Relaxed point defects in SiNaS3Sr3 (P-1)

Each is one defect in a periodic cell, named by the atoms that it adds and removes. Nearby atoms may have rearranged, and its site needn't be the most stable one. Unless it was free, the lattice is the bulk crystal's, which may come from another functional.

One S vacancy (Na16S47Si16Sr48), relaxed in r2SCAN:
127
Lattice="11.2726 -7.3385 0.003 -22.5797 -0.0527 0.075 -4.7652 2.5577 -20.6945" pbc="T T T"
Si -19.379 -0.402 -20.262
Si -8.135 -0.364 -20.33
Na -3.161 1.158 -20.293
Si -14.538 -3.23 -20.154
Si -3.272 -3.218 -20.156
Na -14.447 1.105 -20.057
Si -12.279 -3.951 -19.734
Si -1.013 -3.933 -19.743
Na -22.039 0.608 -19.567
Na -10.787 0.627 -19.6
Si -7.647 1.77 -19.299
Si -18.894 1.736 -19.249
Na -5.624 -0.72 -18.783
Na -16.807 -0.67 -18.668
Sr -9.327 -2.844 -17.998
Sr 1.991 -2.803 -18.032
Na -13.31 -1.589 -17.978
Na -1.989 -1.592 -17.989
S -3.577 0.61 -17.71
Sr -5.112 -4.284 -17.273
Sr -16.376 -4.33 -17.248
S -22.178 -0.563 -17.093
S -10.905 -0.539 -17.125
S -18.108 -1.951 -16.578
S -6.828 -1.941 -16.634
Sr -12.515 1.886 -16.553
Sr -23.824 1.852 -16.508
Sr -19.713 0.583 -16.01
Sr -8.431 0.603 -16.039
S -14.128 -3.071 -15.776
S -2.841 -3.084 -15.817
S -10.04 -4.248 -15.395
S 1.236 -4.228 -15.441
Sr -15.731 -0.669 -15.162
Sr -4.426 -0.618 -15.221
S -6.035 -5.518 -14.662
S 5.23 -5.487 -14.683
Sr -11.675 -1.824 -14.577
Sr -0.387 -1.789 -14.616
Sr -7.64 -3.061 -13.979
Sr 3.644 -3.039 -14.016
S -13.294 0.629 -13.937
S -1.99 0.657 -13.937
S -20.51 -0.605 -13.295
S -9.223 -0.579 -13.333
Sr -14.923 -4.306 -13.21
Sr -3.633 -4.274 -13.244
Sr 0.431 -5.47 -12.672
Sr -10.856 -5.495 -12.633
S -16.531 -1.845 -12.564
S -5.242 -1.823 -12.596
S -1.175 -3.026 -11.982
Sr -6.829 0.644 -11.986
S -12.467 -3.049 -11.941
Sr -18.121 0.619 -11.946
S -8.444 -4.265 -11.314
S 2.841 -4.24 -11.349
Sr -14.084 -0.597 -11.276
Sr -2.795 -0.57 -11.312
Sr -10.034 -1.801 -10.657
Sr 1.254 -1.773 -10.697
S -4.434 -5.492 -10.611
S 6.854 -5.463 -10.645
Sr -6.036 -3.031 -9.957
S -22.926 0.633 -9.977
S -11.639 0.658 -10.021
Sr -17.327 -3.06 -9.92
Sr -13.275 -4.261 -9.302
Sr -1.986 -4.233 -9.341
S -18.914 -0.593 -9.276
S -7.626 -0.567 -9.309
Sr 2.045 -5.451 -8.667
S -3.606 -1.781 -8.68
Sr -9.243 -5.475 -8.629
S -14.896 -1.807 -8.646
S 0.46 -2.984 -8.065
S -10.829 -3.01 -8.025
Sr -5.214 0.662 -7.984
Sr -16.504 0.637 -7.95
Sr -12.437 -0.556 -7.368
Sr -1.147 -0.528 -7.407
S -6.847 -4.253 -7.289
S 4.442 -4.227 -7.328
S -14.082 -5.488 -6.683
S -2.793 -5.461 -6.724
Sr -19.722 -1.797 -6.603
Sr -8.431 -1.771 -6.634
Sr -15.68 -3.038 -5.999
Sr -4.392 -3.009 -6.036
S -10.014 0.681 -5.973
S -21.302 0.656 -5.937
Sr -11.644 -4.208 -5.385
Sr -0.355 -4.181 -5.429
S -17.317 -0.607 -5.191
S -6.029 -0.581 -5.216
S -13.237 -1.764 -4.803
S -1.944 -1.735 -4.842
Sr -7.638 -5.435 -4.584
Sr 3.651 -5.411 -4.629
Sr -3.532 -6.699 -4.084
Sr 7.759 -6.672 -4.112
S -9.242 -2.904 -3.987
S 2.048 -2.879 -4.032
S -5.18 -4.29 -3.481
S 6.105 -4.265 -3.515
Sr 0.314 -0.483 -3.379
Sr -10.979 -0.521 -3.327
S -12.492 -5.431 -2.888
S -1.204 -5.41 -2.934
Na -14.083 -3.224 -2.603
Na -2.792 -3.199 -2.649
Sr -18.056 -2.013 -2.604
Sr -6.773 -1.995 -2.619
Na 0.859 -4.091 -1.875
Na -10.45 -4.074 -1.809
Si -8.411 -6.629 -1.3
Si 2.845 -6.584 -1.299
Na 5.937 -5.472 -1.067
Na -5.336 -5.515 -1.042
Si -3.802 -0.879 -0.857
Si -15.07 -0.927 -0.808
Si -1.534 -1.588 -0.459
Na -1.61 -5.982 -0.362
Si -12.786 -1.636 -0.4
Na -12.893 -5.961 -0.296
Si -7.943 -4.473 -0.274
Si 3.333 -4.434 -0.275
